Relaxed surfaces of GeSb2Te2Sn (P3m1)

Miller indices refer to the conventional cell with roughly a = 4.3 Å, c = 11.5 Å. A slab's termination, or an adsorbate's site, needn't be the most stable one. Unless it was free, the lattice is the bulk crystal's, which may come from another functional.

A (0001) slab (1 Ge, 2 Sb, 1 Sn and 2 Te atoms), relaxed in r2SCAN+rVV10 with the first 2 atoms held:
6
Lattice="4.2787 0 0 -2.1394 3.7055 0 0 0 23.1542" pbc="T T F"
Te 2.139 1.235 11.103
Ge 0 0 12.487
Te 0 0 7.138
Sn 0 2.47 8.719
Sb 0 2.47 14.506
Sb 2.139 1.235 16.048

A (11-20) slab (5 Ge, 10 Sb, 5 Sn and 10 Te atoms), relaxed in r2SCAN+rVV10:
30
Lattice="7.411 0 0 0 11.447 0 0 0 22.8375" pbc="T T F"
Te 0.099 6.132 7.128
Te 5.072 10.115 7.14
Sb 2.487 2.04 7.193
Sn 2.416 7.672 7.224
Sb 4.73 3.67 7.342
Ge 7.243 0.045 7.507
Ge 3.669 0.15 8.995
Sn 6.215 7.789 9.15
Te 3.863 5.836 9.192
Te 1.402 9.817 9.196
Sb 6.216 1.958 9.295
Sb 1.207 3.597 9.254
Ge 7.137 0.063 11.419
Sb 2.482 2.005 11.419
Sb 4.84 3.521 11.419
Te 0.089 6.169 11.419
Sn 2.43 7.709 11.419
Te 4.992 10.123 11.419
Sb 6.216 1.958 13.542
Sb 1.207 3.597 13.583
Te 3.863 5.836 13.645
Te 1.402 9.817 13.641
Sn 6.215 7.789 13.688
Ge 3.669 0.15 13.842
Ge 7.243 0.045 15.331
Sb 4.73 3.67 15.496
Sb 2.487 2.04 15.644
Sn 2.416 7.672 15.613
Te 0.099 6.132 15.709
Te 5.072 10.115 15.698

A (0001) slab (1 Ge, 2 Sb, 1 Sn and 2 Te atoms), relaxed in r2SCAN+rVV10 with the first 2 atoms held:
6
Lattice="4.2787 0 0 -2.1394 3.7055 0 0 0 23.3856" pbc="T T F"
Sb 0 2.47 10.51
Sb 2.139 1.235 12.051
Te 2.139 1.235 7.104
Ge 0 0 8.455
Te 0 0 14.814
Sn 0 2.47 16.431

A (01-13) slab (5 Ge, 10 Sb, 5 Sn and 10 Te atoms), relaxed in r2SCAN+rVV10 with the first 10 atoms held:
30
Lattice="4.2787 0 0 -2.1394 15.9565 0 0 0 26.6651" pbc="T T F"
Sn 0 14.149 11.307
Te 2.139 12.125 11.55
Sb 0 9.419 12.457
Sb 2.139 7.453 12.644
Ge 0 5.168 13.142
Te 2.139 3.314 13.22
Sn 0 0.774 13.965
Te 0 14.707 14.209
Sb 2.139 12.001 15.115
Sb 0 10.034 15.303
Sb 2.14 2.353 7.277
Sb 0 4.271 7.35
Ge 2.142 15.842 7.991
Te 0.004 14.067 8.2
Sn 2.142 11.294 8.743
Te 0.004 9.372 9.227
Sb 2.14 6.764 9.848
Ge 2.135 2.536 10.053
Sb 0.005 4.852 10.247
Te 0.001 0.779 10.566
Ge 2.133 7.786 15.945
Te 0 5.987 16.135
Sn 2.135 3.453 16.439
Te -0.001 1.486 16.821
Sb -0.009 14.695 17.217
Sb 2.134 12.863 17.842
Ge -0.009 10.356 18.044
Te 2.133 8.688 18.582
Sn -0.004 5.92 19.195
Te 2.135 3.988 19.423

A (01-12) slab (5 Ge, 10 Sb, 5 Sn and 10 Te atoms), relaxed in r2SCAN+rVV10 with the first 6 atoms held:
30
Lattice="4.2787 0 0 0 13.6366 0 0 0 27.1634" pbc="T T F"
Te 0 0.186 13.361
Te 0 9.154 13.441
Ge 2.139 2.019 13.646
Sb 0 4.357 13.603
Sn 2.139 11.186 13.597
Sb 2.139 6.323 13.802
Te 0 9.519 7.307
Sb 0 0.028 7.363
Te 0 4.737 7.472
Sn 2.139 6.746 7.512
Ge 2.139 11.27 7.603
Sb 2.139 1.918 7.684
Ge 0 13.496 10.113
Sn 0 9.07 10.346
Te 2.139 7.027 10.439
Te 2.139 11.664 10.37
Sb 0 4.224 10.456
Sb 2.139 2.257 10.6
Ge 0 4.195 16.576
Te 2.139 2.376 16.652
Te 2.139 11.341 16.698
Sn 0 13.445 16.66
Sb 2.139 6.586 16.75
Sb 0 8.534 16.769
Ge 2.139 6.34 19.505
Te 0 4.628 19.587
Sb 2.139 10.763 19.593
Te 0 0.015 19.687
Sn 2.139 1.997 19.657
Sb 0 8.843 19.67
